Relaxed structures from a DFT study of As on N's site at the coherent twin boundary on (111) in BN (F-43m)

They can include metastable forms and reference structures, such as a clean host or a free molecule. Learned potentials proposed many of the starting structures, and made any amorphous part.

A guest at one site (AsB192N191), relaxed in r2SCAN:
384
Lattice="7.6573 -4.4209 0 0 8.8419 0 0 0 33.382" pbc="T T T"
N 6.38 -2.21 1.527
N 0 0 1.525
N 2.552 -0.001 1.526
N 5.104 0 1.525
N 7.656 0 1.527
N 1.276 2.21 1.526
N 3.829 2.21 1.526
N 6.382 2.211 1.527
N 2.552 4.42 1.525
N 5.105 4.421 1.527
N 1.276 6.63 1.527
N 3.828 6.63 1.527
B 5.105 -2.948 2.047
B 7.656 -2.947 2.045
B 3.828 -0.738 2.045
B 6.378 -0.736 2.045
B 2.552 1.473 2.045
B 5.105 1.474 2.045
B 1.275 3.684 2.045
B 3.829 3.684 2.045
B 6.383 3.685 2.045
B 0 5.894 2.047
B 2.552 5.892 2.045
B 1.276 8.104 2.045
N 5.105 -2.948 3.611
N 7.655 -2.946 3.604
N 3.828 -0.739 3.604
N 6.376 -0.735 3.605
N 2.552 1.473 3.605
N 5.106 1.475 3.604
N 1.274 3.685 3.604
N 3.83 3.685 3.604
N 6.385 3.686 3.605
N 0 5.894 3.611
N 2.552 5.889 3.605
N 1.276 8.102 3.604
B 6.382 -3.683 4.129
B 5.102 -1.473 4.129
B 7.65 -1.47 4.12
B 1.274 0.735 4.122
B 3.83 0.735 4.122
B 6.379 0.738 4.129
B 2.552 2.949 4.122
B 5.112 2.951 4.12
B 1.275 5.155 4.129
B 3.829 5.155 4.129
B 0.002 7.369 4.129
B 2.552 7.359 4.12
N 6.383 -3.681 5.695
N 5.101 -1.474 5.695
N 7.643 -1.466 5.673
N 1.272 0.734 5.678
N 3.832 0.734 5.678
N 6.379 0.739 5.695
N 2.552 2.952 5.678
N 5.119 2.955 5.673
N 1.274 5.154 5.695
N 3.83 5.154 5.695
N 0.003 7.368 5.695
N 2.552 7.352 5.673
B 6.376 -2.207 6.212
B 0.003 0.001 6.215
B 2.552 -0.026 6.179
B 5.102 0.001 6.215
B 7.651 0.002 6.212
B 1.254 2.223 6.179
B 3.851 2.223 6.179
B 6.386 2.214 6.212
B 2.552 4.417 6.215
B 5.111 4.423 6.212
B 1.277 6.625 6.212
B 3.827 6.625 6.212
N 2.552 -0.036 7.712
N 1.245 2.228 7.712
N 3.86 2.228 7.712
N 6.374 -2.206 7.78
N 0.004 0.002 7.789
N 5.1 0.002 7.789
N 7.649 0.003 7.78
N 6.388 2.215 7.78
N 2.552 4.416 7.789
N 5.113 4.424 7.78
N 1.277 6.622 7.78
N 3.827 6.622 7.78
B 2.552 1.473 8.061
B 5.105 -2.948 8.311
B 7.645 -2.938 8.303
B 3.826 -0.752 8.303
B 6.374 -0.733 8.315
B 5.117 1.483 8.303
B 1.262 3.69 8.303
B 3.843 3.69 8.303
B 6.387 3.688 8.315
B 0 5.894 8.311
B 2.552 5.887 8.315
B 1.278 8.09 8.303
N 5.105 -2.948 9.898
N 7.585 -2.932 9.903
N 3.851 -0.808 9.903
N 6.37 -0.731 9.899
As 2.552 1.473 9.895
N 5.177 1.489 9.903
N 1.226 3.739 9.903
N 3.878 3.739 9.903
N 6.392 3.69 9.899
N 0 5.894 9.898
N 2.552 5.882 9.899
N 1.253 8.034 9.903
B 6.344 -2.204 10.426
B 5.108 -0.003 10.429
B 7.633 0.029 10.426
B 6.418 2.217 10.426
B 2.552 4.425 10.429
B 5.129 4.449 10.426
B 7.653 4.418 10.429
B 1.263 6.596 10.426
B 3.841 6.596 10.426
B 2.552 -0.237 10.514
B 1.071 2.328 10.514
B 4.033 2.328 10.514
N 6.369 -2.205 12.004
N 0.002 0.001 11.996
N 5.102 0.001 11.996
N 7.645 0.007 12.004
N 6.393 2.216 12.004
N 2.552 4.418 11.996
N 5.116 4.428 12.004
N 1.275 6.617 12.004
N 3.829 6.617 12.004
N 2.552 -0.052 12.054
N 1.231 2.236 12.054
N 3.873 2.236 12.054
B 6.382 -3.678 12.524
B 5.099 -1.476 12.524
B 1.267 0.731 12.534
B 3.837 0.731 12.534
B 6.38 0.743 12.524
B 2.552 2.957 12.534
B 1.271 5.153 12.524
B 3.833 5.153 12.524
B 0.006 7.366 12.524
B 7.633 -1.46 12.557
B 5.128 2.961 12.557
B 2.552 7.34 12.557
N 6.384 -3.681 14.09
N 5.1 -1.473 14.09
N 7.643 -1.466 14.107
N 1.274 0.735 14.094
N 3.83 0.735 14.094
N 6.378 0.739 14.09
N 2.552 2.949 14.094
N 5.119 2.955 14.107
N 1.275 5.153 14.09
N 3.829 5.153 14.09
N 0.004 7.369 14.09
N 2.552 7.352 14.107
B 5.105 -2.948 14.609
B 7.654 -2.945 14.615
B 3.828 -0.741 14.615
B 6.374 -0.733 14.618
B 2.552 1.473 14.61
B 5.107 1.476 14.615
B 1.272 3.685 14.615
B 3.832 3.685 14.615
B 6.388 3.688 14.618
B 0 5.894 14.609
B 2.552 5.886 14.618
B 1.276 8.101 14.615
N 5.105 -2.948 16.172
N 7.657 -2.947 16.175
N 3.828 -0.738 16.175
N 6.377 -0.735 16.177
N 2.552 1.473 16.172
N 5.105 1.474 16.175
N 1.275 3.684 16.175
N 3.829 3.684 16.175
N 6.385 3.686 16.177
N 0 5.894 16.172
N 2.552 5.889 16.177
N 1.276 8.104 16.175
B 6.38 -2.21 16.693
B 0.001 0 16.696
B 2.552 -0.001 16.693
B 5.103 0 16.696
B 7.656 0 16.693
B 1.276 2.21 16.693
B 3.829 2.21 16.693
B 6.382 2.211 16.693
B 2.552 4.419 16.696
B 5.106 4.421 16.693
B 1.276 6.63 16.693
B 3.828 6.63 16.693
N 6.38 -2.211 18.254
N 0 0 18.255
N 2.552 0 18.254
N 5.104 0 18.255
N 1.276 2.21 18.254
N 3.828 2.21 18.254
N 6.381 2.21 18.254
N -0.001 4.421 18.254
N 2.552 4.42 18.255
N 5.105 4.421 18.254
N 1.276 6.631 18.254
N 3.828 6.631 18.254
B 6.381 -3.684 18.773
B 2.552 -1.474 18.773
B 5.104 -1.474 18.773
B 1.276 0.737 18.774
B 3.828 0.737 18.774
B 6.381 0.737 18.773
B 0 2.947 18.773
B 2.552 2.947 18.774
B 5.105 2.947 18.773
B 1.276 5.157 18.773
B 3.828 5.157 18.773
B 0 7.368 18.773
N 6.381 -3.684 20.333
N 2.552 -1.474 20.333
N 5.104 -1.474 20.333
N 1.276 0.737 20.334
N 3.828 0.737 20.334
N 6.381 0.737 20.333
N 0 2.947 20.333
N 2.552 2.947 20.334
N 5.105 2.947 20.333
N 1.276 5.157 20.333
N 3.828 5.157 20.333
N 0 7.368 20.333
B 5.105 -2.948 20.853
B 1.276 -0.737 20.853
B 3.828 -0.737 20.853
B 6.381 -0.737 20.853
B 0 1.473 20.853
B 2.552 1.473 20.853
B 5.105 1.473 20.853
B 1.276 3.684 20.853
B 3.828 3.684 20.853
B 6.381 3.684 20.853
B 0 5.894 20.853
B 2.552 5.894 20.853
N 5.105 -2.948 22.413
N 1.276 -0.737 22.413
N 3.828 -0.737 22.413
N 6.381 -0.737 22.413
N 0 1.473 22.413
N 2.552 1.473 22.413
N 5.105 1.473 22.413
N 1.276 3.684 22.413
N 3.828 3.684 22.413
N 6.381 3.684 22.413
N 0 5.894 22.413
N 2.552 5.894 22.413
B 3.828 -2.211 22.932
B 6.381 -2.211 22.932
B 0 0 22.932
B 2.552 0 22.932
B 5.105 0 22.932
B 1.276 2.21 22.932
B 3.828 2.21 22.932
B 6.381 2.21 22.932
B 0 4.421 22.932
B 2.552 4.421 22.932
B 5.105 4.421 22.932
B 1.276 6.631 22.932
N 3.828 -2.211 24.492
N 6.381 -2.211 24.492
N 0 0 24.492
N 2.552 0 24.492
N 5.105 0 24.492
N 1.276 2.21 24.492
N 3.828 2.21 24.492
N 6.381 2.21 24.492
N 0 4.421 24.492
N 2.552 4.421 24.492
N 5.105 4.421 24.492
N 1.276 6.631 24.492
B 6.381 -3.684 25.016
B 2.552 -1.474 25.016
B 5.105 -1.474 25.016
B 1.276 0.737 25.016
B 3.828 0.737 25.016
B 6.381 0.737 25.016
B 0 2.947 25.016
B 2.552 2.947 25.016
B 5.105 2.947 25.016
B 1.276 5.157 25.016
B 3.828 5.157 25.016
B 0 7.368 25.016
N 6.381 -3.684 26.588
N 2.552 -1.474 26.588
N 5.105 -1.474 26.588
N 1.276 0.737 26.588
N 3.828 0.737 26.588
N 6.381 0.737 26.588
N 0 2.947 26.588
N 2.552 2.947 26.588
N 5.105 2.947 26.588
N 1.276 5.157 26.588
N 3.828 5.157 26.588
N 0 7.368 26.588
B 3.828 -2.211 27.11
B 6.381 -2.211 27.11
B 0 0 27.11
B 2.552 0 27.11
B 5.105 0 27.11
B 1.276 2.21 27.11
B 3.828 2.21 27.11
B 6.381 2.21 27.11
B 0 4.421 27.11
B 2.552 4.421 27.11
B 5.105 4.421 27.11
B 1.276 6.631 27.11
N 3.828 -2.211 28.669
N 6.381 -2.211 28.669
N 0 0 28.67
N 2.552 0 28.669
N 5.105 0 28.67
N 1.276 2.21 28.669
N 3.828 2.21 28.669
N 6.381 2.21 28.669
N 0 4.421 28.669
N 2.552 4.421 28.67
N 5.105 4.421 28.669
N 1.276 6.631 28.669
B 5.105 -2.948 29.189
B 1.276 -0.737 29.189
B 3.828 -0.737 29.189
B 6.381 -0.737 29.189
B 0 1.473 29.189
B 2.552 1.473 29.189
B 5.105 1.473 29.189
B 1.276 3.684 29.189
B 3.828 3.684 29.189
B 6.381 3.684 29.189
B 0 5.894 29.189
B 2.552 5.894 29.189
N 5.105 -2.948 30.749
N 1.276 -0.737 30.749
N 3.828 -0.737 30.749
N 6.381 -0.737 30.749
N 0 1.473 30.749
N 2.552 1.473 30.749
N 5.105 1.473 30.749
N 1.276 3.684 30.749
N 3.828 3.684 30.749
N 6.381 3.684 30.749
N 0 5.894 30.749
N 2.552 5.894 30.749
B 6.381 -3.684 31.268
B 2.552 -1.474 31.269
B 5.104 -1.474 31.268
B 1.276 0.737 31.268
B 3.828 0.737 31.268
B 6.381 0.737 31.268
B 0 2.947 31.269
B 2.552 2.947 31.268
B 5.105 2.947 31.269
B 1.276 5.157 31.268
B 3.828 5.157 31.268
B 0 7.368 31.268
N 6.381 -3.684 32.829
N 2.552 -1.474 32.829
N 5.104 -1.474 32.829
N 1.276 0.737 32.828
N 3.828 0.737 32.828
N 6.381 0.737 32.829
N -0.001 2.947 32.829
N 2.552 2.947 32.828
N 5.105 2.947 32.829
N 1.276 5.157 32.829
N 3.828 5.157 32.829
N 0 7.368 32.829
B 6.38 -2.211 33.348
B 0 0 33.347
B 2.552 0 33.348
B 5.104 0 33.347
B 1.276 2.21 33.348
B 3.828 2.21 33.348
B 6.381 2.21 33.348
B -0.001 4.421 33.348
B 2.552 4.42 33.347
B 5.105 4.421 33.348
B 1.276 6.631 33.348
B 3.828 6.631 33.348

A guest at one site (AsB192N191), relaxed in r2SCAN:
384
Lattice="7.6573 -4.4209 0 0 8.8419 0 0 0 33.382" pbc="T T T"
N 3.825 -2.208 1.521
N 6.379 -2.209 1.521
N 0 0 1.522
N 2.555 0.001 1.521
N 5.105 0 1.526
N 1.278 2.212 1.521
N 3.833 2.213 1.521
N 6.381 2.208 1.521
N 0 4.416 1.521
N 2.553 4.421 1.526
N 5.103 4.422 1.521
N 1.276 6.629 1.521
B 5.098 -2.943 2.036
B 1.279 -0.738 2.039
B 3.828 -0.735 2.044
B 6.381 -0.739 2.044
B 0 1.476 2.039
B 2.56 1.478 2.036
B 5.107 1.474 2.044
B 1.277 3.682 2.044
B 3.83 3.686 2.044
B 6.379 3.683 2.039
B 0 5.886 2.036
B 2.551 5.895 2.044
N 5.091 -2.939 3.59
N 1.281 -0.739 3.596
N 3.828 -0.734 3.61
N 6.38 -0.739 3.61
N 0 1.479 3.596
N 2.566 1.482 3.59
N 5.108 1.473 3.61
N 1.278 3.682 3.61
N 3.83 3.687 3.61
N 6.377 3.681 3.596
N 0 5.879 3.59
N 2.55 5.894 3.61
B 6.358 -3.671 4.096
B 2.552 -1.473 4.13
B 5.101 -1.471 4.128
B 3.833 0.74 4.128
B 6.382 0.732 4.128
B 1.3 0.75 4.096
B 0 2.947 4.13
B 2.557 2.95 4.128
B 5.105 2.948 4.13
B 1.276 5.153 4.128
B 3.825 5.16 4.128
B 0 7.341 4.096
N 6.349 -3.665 5.632
N 1.309 0.756 5.632
N 0 7.331 5.632
N 2.555 -1.475 5.702
N 5.101 -1.47 5.698
N 3.834 0.738 5.698
N 6.38 0.732 5.698
N 0 2.95 5.702
N 5.103 2.946 5.702
N 2.556 2.951 5.698
N 1.277 5.153 5.698
N 3.824 5.159 5.698
B 0 0 5.97
B 3.832 -2.212 6.228
B 6.377 -2.197 6.217
B 2.566 -0.003 6.217
B 5.105 0 6.223
B 1.281 2.224 6.217
B 3.826 2.209 6.228
B 6.372 2.2 6.217
B 0 4.424 6.228
B 2.553 4.421 6.223
B 5.091 4.418 6.217
B 1.286 6.621 6.217
N 3.837 -2.215 7.799
N 6.352 -2.143 7.804
As 0 0 7.791
N 2.625 -0.008 7.804
N 5.105 0 7.795
N 3.821 2.206 7.799
N 6.338 2.152 7.804
N 1.305 2.278 7.804
N 0 4.43 7.799
N 2.553 4.421 7.795
N 5.033 4.412 7.804
N 1.32 6.573 7.804
B 5.098 -2.943 8.337
B 3.866 -0.739 8.325
B 6.365 -0.704 8.325
B 5.085 1.443 8.325
B 2.56 1.478 8.337
B 1.293 3.717 8.325
B 3.792 3.682 8.325
B 0 5.886 8.337
B 2.573 5.864 8.325
B 1.482 -0.855 8.413
B 0 1.711 8.413
B 6.176 3.566 8.413
N 5.11 -2.95 9.917
N 3.842 -0.74 9.915
N 6.378 -0.724 9.915
N 2.548 1.471 9.917
N 5.096 1.464 9.915
N 1.28 3.697 9.915
N 3.816 3.68 9.915
N 0 5.9 9.917
N 2.562 5.885 9.915
N 1.321 -0.763 9.966
N 0 1.525 9.966
N 6.337 3.658 9.966
B 3.834 -2.214 10.44
B 0 0 10.448
B 5.105 0 10.444
B 3.824 2.207 10.44
B 0 4.427 10.44
B 2.553 4.421 10.444
B 6.376 -2.193 10.46
B 2.57 -0.004 10.46
B 1.282 2.227 10.46
B 6.369 2.197 10.46
B 5.088 4.417 10.46
B 1.289 6.618 10.46
N 3.829 -2.21 12.006
N 6.375 -2.205 12.015
N 0 0 12.004
N 2.561 0.003 12.015
N 5.105 0 12.008
N 1.283 2.216 12.015
N 3.829 2.211 12.006
N 6.38 2.202 12.015
N 0 4.42 12.006
N 2.553 4.421 12.008
N 5.097 4.424 12.015
N 1.278 6.623 12.015
B 6.377 -3.682 12.528
B 2.555 -1.475 12.53
B 5.102 -1.472 12.531
B 1.28 0.739 12.528
B 3.832 0.738 12.531
B 6.381 0.733 12.531
B 0 2.95 12.53
B 2.556 2.949 12.531
B 5.103 2.946 12.53
B 1.277 5.154 12.531
B 3.826 5.159 12.531
B 0 7.364 12.528
N 6.381 -3.684 14.088
N 2.553 -1.474 14.09
N 5.103 -1.473 14.091
N 1.277 0.737 14.088
N 3.831 0.738 14.091
N 6.382 0.735 14.092
N 0 2.948 14.09
N 2.555 2.948 14.092
N 5.105 2.947 14.09
N 1.276 5.155 14.091
N 3.827 5.159 14.091
N 0 7.368 14.088
B 5.104 -2.947 14.609
B 1.277 -0.737 14.608
B 3.829 -0.736 14.611
B 6.381 -0.737 14.611
B 0 1.474 14.608
B 2.554 1.474 14.609
B 5.106 1.473 14.611
B 1.277 3.684 14.611
B 3.829 3.685 14.611
B 6.381 3.684 14.608
B 0 5.893 14.609
B 2.552 5.894 14.611
N 5.105 -2.947 16.17
N 1.276 -0.737 16.169
N 3.829 -0.737 16.17
N 6.381 -0.737 16.17
N 0 1.473 16.169
N 2.553 1.473 16.17
N 5.106 1.474 16.17
N 1.277 3.684 16.17
N 3.829 3.684 16.17
N 6.382 3.684 16.169
N 0 5.894 16.17
N 2.552 5.895 16.17
B 3.829 -2.211 16.689
B 6.381 -2.211 16.689
B 0 0 16.688
B 2.553 0 16.689
B 5.105 0 16.69
B 1.277 2.21 16.689
B 3.829 2.21 16.689
B 6.382 2.21 16.689
B 0 4.421 16.689
B 2.553 4.421 16.69
B 5.105 4.421 16.689
B 1.276 6.631 16.689
N 3.829 -2.211 18.249
N 6.382 -2.211 18.249
N 0 0 18.249
N 2.553 0 18.249
N 5.105 0 18.25
N 1.277 2.21 18.249
N 3.829 2.21 18.249
N 6.382 2.21 18.249
N 0 4.421 18.249
N 2.553 4.421 18.25
N 5.105 4.421 18.249
N 1.277 6.631 18.249
B 6.382 -3.684 18.769
B 2.553 -1.474 18.769
B 5.105 -1.474 18.769
B 1.277 0.737 18.769
B 3.829 0.737 18.769
B 6.381 0.737 18.769
B 0 2.947 18.769
B 2.553 2.947 18.769
B 5.105 2.947 18.769
B 1.277 5.158 18.769
B 3.829 5.158 18.769
B 0 7.368 18.769
N 6.382 -3.684 20.329
N 2.553 -1.474 20.329
N 5.105 -1.474 20.329
N 1.277 0.737 20.329
N 3.829 0.737 20.329
N 6.381 0.737 20.329
N 0 2.947 20.329
N 2.553 2.947 20.329
N 5.105 2.947 20.329
N 1.277 5.158 20.329
N 3.829 5.158 20.329
N 0 7.368 20.329
B 5.105 -2.947 20.848
B 1.277 -0.737 20.848
B 3.829 -0.737 20.848
B 6.381 -0.737 20.848
B 0 1.474 20.848
B 2.553 1.474 20.848
B 5.105 1.474 20.848
B 1.277 3.684 20.848
B 3.829 3.684 20.848
B 6.381 3.684 20.848
B 0 5.895 20.848
B 2.553 5.895 20.848
N 5.105 -2.947 22.408
N 1.277 -0.737 22.408
N 3.829 -0.737 22.408
N 6.381 -0.737 22.408
N 0 1.474 22.408
N 2.553 1.474 22.408
N 5.105 1.474 22.408
N 1.277 3.684 22.408
N 3.829 3.684 22.408
N 6.381 3.684 22.408
N 0 5.895 22.408
N 2.553 5.895 22.408
B 3.829 -2.21 22.928
B 6.381 -2.21 22.928
B 0 0 22.928
B 2.553 0 22.928
B 5.105 0 22.928
B 1.277 2.21 22.928
B 3.829 2.21 22.928
B 6.381 2.21 22.928
B 0 4.421 22.928
B 2.553 4.421 22.928
B 5.105 4.421 22.928
B 1.277 6.631 22.928
N 3.829 -2.21 24.487
N 6.381 -2.21 24.487
N 0 0 24.487
N 2.553 0 24.487
N 5.105 0 24.487
N 1.277 2.21 24.487
N 3.829 2.21 24.487
N 6.381 2.21 24.487
N 0 4.421 24.487
N 2.553 4.421 24.487
N 5.105 4.421 24.487
N 1.277 6.631 24.487
B 6.381 -3.684 25.011
B 2.553 -1.474 25.011
B 5.105 -1.474 25.011
B 1.277 0.737 25.011
B 3.829 0.737 25.011
B 6.381 0.737 25.011
B 0 2.947 25.011
B 2.553 2.947 25.011
B 5.105 2.947 25.011
B 1.277 5.158 25.011
B 3.829 5.158 25.011
B 0 7.368 25.011
N 6.381 -3.684 26.584
N 2.553 -1.474 26.584
N 5.105 -1.474 26.584
N 1.277 0.737 26.584
N 3.829 0.737 26.584
N 6.381 0.737 26.584
N 0 2.947 26.584
N 2.553 2.947 26.584
N 5.105 2.947 26.584
N 1.277 5.158 26.584
N 3.829 5.158 26.584
N 0 7.368 26.584
B 3.829 -2.21 27.106
B 6.381 -2.21 27.106
B 0 0 27.106
B 2.553 0 27.106
B 5.105 0 27.106
B 1.277 2.21 27.106
B 3.829 2.21 27.106
B 6.381 2.21 27.106
B 0 4.421 27.106
B 2.553 4.421 27.106
B 5.105 4.421 27.106
B 1.277 6.631 27.106
N 3.829 -2.21 28.665
N 6.381 -2.211 28.665
N 0 0 28.665
N 2.553 0 28.665
N 5.105 0 28.665
N 1.277 2.21 28.665
N 3.829 2.211 28.665
N 6.381 2.21 28.665
N 0 4.421 28.665
N 2.553 4.421 28.665
N 5.105 4.421 28.665
N 1.276 6.631 28.665
B 5.105 -2.947 29.185
B 1.276 -0.737 29.185
B 3.829 -0.737 29.185
B 6.381 -0.737 29.185
B 0 1.474 29.185
B 2.553 1.474 29.185
B 5.105 1.474 29.185
B 1.277 3.684 29.185
B 3.829 3.684 29.185
B 6.381 3.684 29.185
B 0 5.894 29.185
B 2.553 5.895 29.185
N 5.105 -2.947 30.745
N 1.276 -0.737 30.745
N 3.829 -0.737 30.745
N 6.381 -0.737 30.745
N 0 1.473 30.745
N 2.553 1.474 30.745
N 5.105 1.474 30.745
N 1.277 3.684 30.745
N 3.829 3.684 30.745
N 6.382 3.684 30.745
N 0 5.894 30.745
N 2.553 5.895 30.745
B 6.381 -3.684 31.264
B 2.552 -1.473 31.264
B 5.105 -1.473 31.264
B 1.277 0.737 31.264
B 3.829 0.737 31.264
B 6.381 0.736 31.264
B 0 2.947 31.264
B 2.553 2.948 31.264
B 5.106 2.948 31.264
B 1.277 5.157 31.264
B 3.829 5.158 31.264
B 0 7.368 31.264
N 6.381 -3.684 32.825
N 2.552 -1.473 32.823
N 5.104 -1.473 32.825
N 1.277 0.737 32.825
N 3.83 0.737 32.825
N 6.381 0.736 32.825
N 0 2.946 32.823
N 2.554 2.948 32.825
N 5.106 2.948 32.823
N 1.276 5.157 32.825
N 3.828 5.158 32.825
N 0 7.368 32.825
B 3.827 -2.209 33.343
B 6.381 -2.21 33.343
B 0 0 33.344
B 2.553 0 33.343
B 5.105 0 33.345
B 1.277 2.211 33.343
B 3.831 2.212 33.343
B 6.381 2.21 33.343
B 0 4.418 33.343
B 2.553 4.421 33.345
B 5.104 4.421 33.343
B 1.276 6.631 33.343
